Relaxed point defects in CaMgSn2N4 (R-3m)

Each is one defect in a periodic cell, named by the atoms that it adds and removes. Nearby atoms may have rearranged, and its site needn't be the most stable one. Unless it was free, the lattice is the bulk crystal's, which may come from another functional.

Al in place of one Sn atom (AlCa9Mg9N36Sn17, charge +1), loosely relaxed in r2SCAN+rVV10:
72
Lattice="-9.6883 0 0 -4.8442 8.3904 0 -1.6147 -0.9323 -10.6632" pbc="T T T"
Ca -11.317 4.664 -10.656
Ca -6.466 1.841 -10.642
Ca -4.829 4.619 -10.624
Ca -9.712 7.455 -10.649
N -11.298 0.909 -9.113
N -8.073 0.921 -9.105
N -4.835 0.933 -9.095
N -12.923 3.727 -9.095
N -9.682 3.735 -9.112
N -6.461 3.737 -9.109
N -14.549 6.511 -9.108
N -11.309 6.521 -9.093
N -8.064 6.521 -9.101
Sn -9.691 -0.009 -7.886
Sn -6.463 -0.013 -7.892
Sn -3.223 -0.001 -7.889
Sn -11.295 2.787 -7.875
Sn -8.081 2.79 -7.906
Sn -4.836 2.781 -7.884
Sn -12.926 5.589 -7.867
Sn -9.688 5.59 -7.887
Sn -6.462 5.589 -7.857
N -6.467 1.828 -6.673
N -3.224 1.848 -6.655
N -9.684 1.872 -6.677
N -11.296 4.652 -6.658
N -12.929 7.44 -6.661
N -9.7 7.459 -6.659
N -4.877 4.644 -6.614
N -8.054 4.665 -6.624
N -6.47 7.43 -6.617
Mg -8.078 0.927 -5.362
Mg -6.446 3.545 -5.418
Mg -8.183 6.646 -5.365
Mg -11.26 0.904 -5.299
Mg -4.819 0.912 -5.323
Mg -12.881 3.723 -5.35
Mg -9.644 3.744 -5.319
Mg -11.308 6.518 -5.349
Mg -14.518 6.623 -5.27
N -9.609 0.128 -4.079
N -6.433 -0.003 -4.024
N -3.177 -0.031 -3.967
N -11.287 2.812 -4
N -4.829 2.769 -4.035
N -7.985 2.907 -3.999
N -12.854 5.556 -4.02
N -9.599 5.616 -4
N -6.081 5.988 -3.503
Sn -12.97 7.471 -2.886
Sn -9.696 1.841 -2.8
Sn -6.474 1.839 -2.778
Sn -3.204 1.818 -2.783
Sn -4.74 4.503 -2.793
Sn -11.271 4.66 -2.787
Sn -9.702 7.464 -2.764
Sn -8.046 4.701 -2.697
Al -6.683 7.625 -2.688
N -5.167 6.501 -1.982
N -8.113 0.889 -1.569
N -4.866 0.934 -1.57
N -1.636 0.857 -1.595
N -9.683 3.717 -1.562
N -6.434 3.702 -1.561
N -11.392 6.511 -1.577
N -8.104 6.581 -1.555
N -3.214 3.701 -1.542
Ca -8.075 2.777 0
Ca -1.609 2.764 -0.014
Ca -6.493 5.595 -0.023
Ca -11.325 8.373 -0.009
Ca -4.881 8.377 -0.03

Al in place of one Sn atom (AlCa9Mg9N36Sn17, charge +3), loosely relaxed in r2SCAN+rVV10:
72
Lattice="-9.6883 0 0 -4.8442 8.3904 0 -1.6147 -0.9323 -10.6632" pbc="T T T"
Ca -9.699 1.879 -10.653
Ca -6.458 1.873 -10.651
Ca -8.061 -0.916 -10.649
Ca -12.939 1.962 -10.572
Ca -8.143 4.646 -10.557
Ca -11.346 4.663 -10.623
Ca -4.885 4.693 -10.631
Ca -9.658 7.394 -10.642
Ca -11.258 -0.915 -10.489
N -4.822 0.934 -9.12
N -11.313 0.975 -9.087
N -8.076 0.953 -9.097
N -9.714 3.74 -9.063
N -6.459 3.748 -9.084
N -12.931 3.758 -9.085
N -11.288 6.545 -9.096
N -14.511 6.552 -9.08
N -8.069 6.548 -9.046
Sn -9.681 0.027 -7.861
Sn -6.454 0.018 -7.897
Sn -3.234 0.021 -7.857
Sn -11.306 2.821 -7.861
Sn -8.074 2.809 -7.877
Sn -4.858 2.817 -7.874
Sn -12.918 5.618 -7.878
Sn -9.695 5.612 -7.867
Sn -6.459 5.608 -7.86
N -6.46 1.871 -6.663
N -9.693 1.883 -6.629
N -3.244 1.889 -6.638
N -11.32 4.677 -6.616
N -8.083 4.67 -6.64
N -4.851 4.68 -6.648
N -12.916 7.471 -6.639
N -9.699 7.474 -6.631
N -6.46 7.482 -6.634
Mg -4.872 0.942 -5.382
Mg -11.301 1.008 -5.4
Mg -8.044 0.961 -5.395
Mg -12.956 3.784 -5.394
Mg -9.651 3.779 -5.374
Mg -6.467 3.77 -5.361
Mg -14.5 6.516 -5.406
Mg -8.124 6.498 -5.404
Mg -11.291 6.555 -5.352
N -4.867 2.856 -4.05
N -9.74 0.019 -3.965
N -3.164 0.034 -3.957
N -6.436 0.054 -4.006
N -8.052 2.846 -4.031
N -12.944 5.639 -3.972
N -9.682 5.62 -3.979
N -6.458 5.687 -4.031
N -11.309 2.762 -3.94
Al -6.484 7.473 -3.38
Sn -9.586 1.93 -2.893
Sn -3.343 1.954 -2.905
Sn -12.875 7.523 -2.853
Sn -6.457 1.904 -2.796
Sn -11.309 4.686 -2.754
Sn -8.048 4.72 -2.778
Sn -4.891 4.708 -2.826
Sn -9.653 7.469 -2.769
N -8.134 0.926 -1.589
N -4.783 0.942 -1.592
N -9.73 3.681 -1.571
N -3.241 3.739 -1.58
N -6.458 3.758 -1.59
N -11.356 6.55 -1.571
N -6.086 7.42 -1.571
N -8.11 6.465 -1.49
N -5.012 6.614 -1.377

Al in place of one Sn atom (AlCa9Mg9N36Sn17, charge +2, atomic moments summing to 0.7 μB), loosely relaxed in r2SCAN+rVV10:
72
Lattice="-9.6883 0 0 -4.8442 8.3904 0 -1.6147 -0.9323 -10.6632" pbc="T T T"
Ca -8.048 -0.921 -10.655
Ca -9.689 1.901 -10.658
Ca -6.462 1.875 -10.652
Ca -8.123 4.718 -10.655
Ca -12.945 1.947 -10.572
Ca -11.363 4.65 -10.617
Ca -4.879 4.685 -10.635
Ca -11.211 -0.897 -10.477
N -4.825 0.926 -9.123
N -11.305 0.985 -9.08
N -8.075 0.952 -9.099
N -12.936 3.746 -9.074
N -9.694 3.755 -9.078
N -6.464 3.754 -9.091
N -14.493 6.546 -9.066
N -11.277 6.544 -9.102
N -8.057 6.556 -9.045
Sn -9.674 0.029 -7.856
Sn -6.45 0.011 -7.905
Sn -3.234 0.02 -7.86
Sn -11.3 2.822 -7.861
Sn -8.073 2.818 -7.891
Sn -4.859 2.814 -7.873
Sn -12.912 5.617 -7.873
Sn -9.685 5.615 -7.878
Sn -6.459 5.609 -7.862
N -6.464 1.868 -6.666
N -9.69 1.887 -6.633
N -3.246 1.883 -6.635
N -11.318 4.671 -6.628
N -8.078 4.673 -6.639
N -4.855 4.679 -6.646
N -12.911 7.469 -6.639
N -9.697 7.473 -6.632
N -6.458 7.483 -6.638
Mg -8.055 0.945 -5.377
Mg -4.883 0.932 -5.371
Mg -11.303 0.991 -5.384
Mg -12.959 3.785 -5.382
Mg -9.655 3.782 -5.365
Mg -6.475 3.766 -5.354
Mg -14.508 6.528 -5.383
Mg -8.118 6.506 -5.381
Mg -11.295 6.549 -5.339
N -9.737 0.018 -3.996
N -6.447 0.039 -3.999
N -8.062 2.849 -4.029
N -4.881 2.854 -4.049
N -12.949 5.614 -3.99
N -9.711 5.596 -4.014
N -6.466 5.702 -4.007
N -3.165 0.023 -3.95
N -11.324 2.753 -3.945
Al -6.484 7.481 -3.303
Sn -9.594 1.908 -2.888
Sn -3.36 1.942 -2.911
Sn -6.469 1.898 -2.796
Sn -11.321 4.677 -2.762
Sn -8.083 4.728 -2.772
Sn -4.896 4.719 -2.818
Sn -9.678 7.442 -2.761
Sn -12.911 7.499 -2.81
N -4.794 0.946 -1.589
N -8.098 0.958 -1.587
N -9.757 3.645 -1.57
N -3.245 3.725 -1.579
N -6.464 3.767 -1.593
N -11.369 6.541 -1.572
N -8.255 6.427 -1.505
N -5.984 7.527 -1.524
N -4.866 6.679 -1.419
Ca -8.007 8.296 -0.046

Al in place of one Sn atom (AlCa19Mg19N76Sn37, charge -1), relaxed in r2SCAN+rVV10:
152
Lattice="-3.2294 -7.4581 10.6632 -8.0736 -0.9323 -10.6632 4.8442 -6.5258 -10.6632" pbc="T T T"
N -3.229 -7.458 -17.325
Mg -1.656 -8.365 -15.95
Mg -3.228 -5.64 -15.95
Mg -4.803 -8.364 -15.95
N -3.229 -9.259 -14.643
N -4.792 -6.554 -14.645
N -1.663 -6.553 -14.646
Sn -4.815 -10.208 -13.442
Al -3.227 -7.459 -13.428
Sn -0.052 -7.456 -13.442
Sn -4.817 -4.707 -13.442
N -4.786 -8.357 -12.26
N -1.672 -8.355 -12.261
N -3.228 -5.661 -12.262
N -3.228 -11.189 -12.224
N -6.46 -5.592 -12.224
N 0.004 -5.591 -12.225
Ca -4.842 -12.113 -10.666
Ca -6.44 -9.312 -10.68
Ca -3.229 -9.301 -10.697
Ca -0.017 -9.31 -10.68
Ca -4.826 -6.536 -10.697
Ca -1.632 -6.535 -10.697
Ca 1.61 -6.526 -10.666
Ca -6.455 -3.733 -10.666
Ca -3.23 -3.749 -10.68
N -6.458 -13.051 -9.098
N -3.229 -13.052 -9.1
N -4.843 -10.254 -9.097
N -1.616 -10.252 -9.098
N -6.456 -7.457 -9.098
N -3.229 -7.457 -9.091
N 0 -7.457 -9.097
N 3.23 -7.457 -9.098
N -8.075 -4.66 -9.099
N -4.844 -4.661 -9.097
N -1.616 -4.663 -9.098
N 1.616 -4.659 -9.1
N -6.459 -1.863 -9.098
Sn -4.843 -13.983 -7.882
Sn -6.457 -11.191 -7.878
Sn -3.23 -11.185 -7.886
Sn 0.001 -11.183 -7.885
Sn -8.07 -8.392 -7.885
Sn -4.842 -8.391 -7.886
Sn -1.615 -8.388 -7.886
Sn 1.617 -8.387 -7.878
Sn -6.457 -5.594 -7.886
Sn -3.231 -5.594 -7.886
Sn -0.001 -5.594 -7.886
Sn 3.229 -5.593 -7.881
Sn -8.073 -2.797 -7.881
Sn -4.848 -2.796 -7.878
Sn -1.618 -2.798 -7.885
N -8.074 -12.122 -6.653
N -4.842 -12.122 -6.653
N -1.613 -12.117 -6.654
N -6.458 -9.324 -6.652
N -3.229 -9.323 -6.65
N 0.001 -9.321 -6.651
N 3.233 -9.322 -6.652
N -8.072 -6.528 -6.654
N -4.845 -6.526 -6.65
N -1.614 -6.525 -6.65
N 1.617 -6.523 -6.653
N -6.462 -3.729 -6.652
N -3.231 -3.729 -6.652
N -0.002 -3.729 -6.654
N -4.845 -0.93 -6.653
Mg -3.252 -13.063 -5.315
Mg -8.069 -10.265 -5.324
Mg -4.846 -10.264 -5.325
Mg -1.616 -10.256 -5.327
Mg 1.623 -10.245 -5.323
Mg -6.459 -7.455 -5.328
Mg -3.229 -7.457 -5.326
Mg 0.011 -7.454 -5.324
Mg -4.851 -4.653 -5.324
Mg -1.611 -4.661 -5.328
Mg 1.638 -4.675 -5.316
Mg -8.072 -4.634 -5.316
Mg -3.24 -1.861 -5.324
N -1.621 -13.983 -4.007
N -6.457 -11.184 -4.013
N -3.233 -11.192 -4.007
N 0.002 -11.186 -4.008
N -8.073 -8.389 -4.008
N -4.844 -8.388 -4.007
N -1.614 -8.39 -4.007
N 1.614 -8.39 -4.013
N -9.683 -5.584 -4.007
N -6.461 -5.584 -4.006
N -3.227 -5.591 -4.007
N 0.009 -5.594 -4.007
N -4.841 -2.796 -4.013
N -1.613 -2.795 -4.008
N 1.62 -2.802 -4.008
Sn -4.87 -12.165 -2.779
Sn -1.621 -12.121 -2.78
Sn 1.622 -12.11 -2.779
Sn -9.683 -9.331 -2.779
Sn -6.458 -9.33 -2.779
Sn -3.233 -9.33 -2.778
Sn 0.009 -9.318 -2.779
Sn -8.072 -6.516 -2.78
Sn -4.847 -6.516 -2.778
Sn -1.604 -6.525 -2.778
Sn 1.669 -6.524 -2.778
Sn -6.485 -3.682 -2.779
Sn -3.235 -3.723 -2.779
Sn 0.008 -3.733 -2.78
Sn -1.624 -0.93 -2.779
N 0.002 -13.049 -1.565
N -8.07 -10.263 -1.567
N -4.847 -10.263 -1.566
N -1.613 -10.254 -1.565
N 1.622 -10.248 -1.567
N -9.685 -7.459 -1.566
N -6.458 -7.458 -1.565
N -3.228 -7.457 -1.564
N 0.01 -7.456 -1.566
N -4.848 -4.653 -1.566
N -1.614 -4.66 -1.565
N -3.238 -1.861 -1.567
N -0.001 -1.865 -1.566
Ca -3.233 -11.191 -0.003
Ca 0.004 -11.183 -0.002
Ca -8.071 -8.394 -0.002
Ca -4.846 -8.393 -0.002
Ca -1.61 -8.389 -0.002
Ca -6.46 -5.587 -0.003
Ca -3.231 -5.589 -0.002
Ca 0.007 -5.594 -0.003
Ca -1.618 -2.795 -0.002
N -6.46 -9.326 1.566
N -3.228 -9.322 1.566
N 0.005 -9.321 1.566
N -4.844 -6.525 1.566
N -1.615 -6.524 1.566
N -3.232 -3.724 1.566
Sn -1.614 -10.257 2.782
Sn -6.461 -7.457 2.782
Sn -3.229 -7.458 2.781
Sn -1.612 -4.659 2.782
N -4.845 -8.39 4.01
N -1.614 -8.392 4.01
N -3.228 -5.593 4.01
Mg -3.228 -9.326 5.335
Mg -4.847 -6.524 5.336
Mg -1.611 -6.522 5.336
N -3.228 -7.456 6.656
Ca -3.229 -7.457 10.66
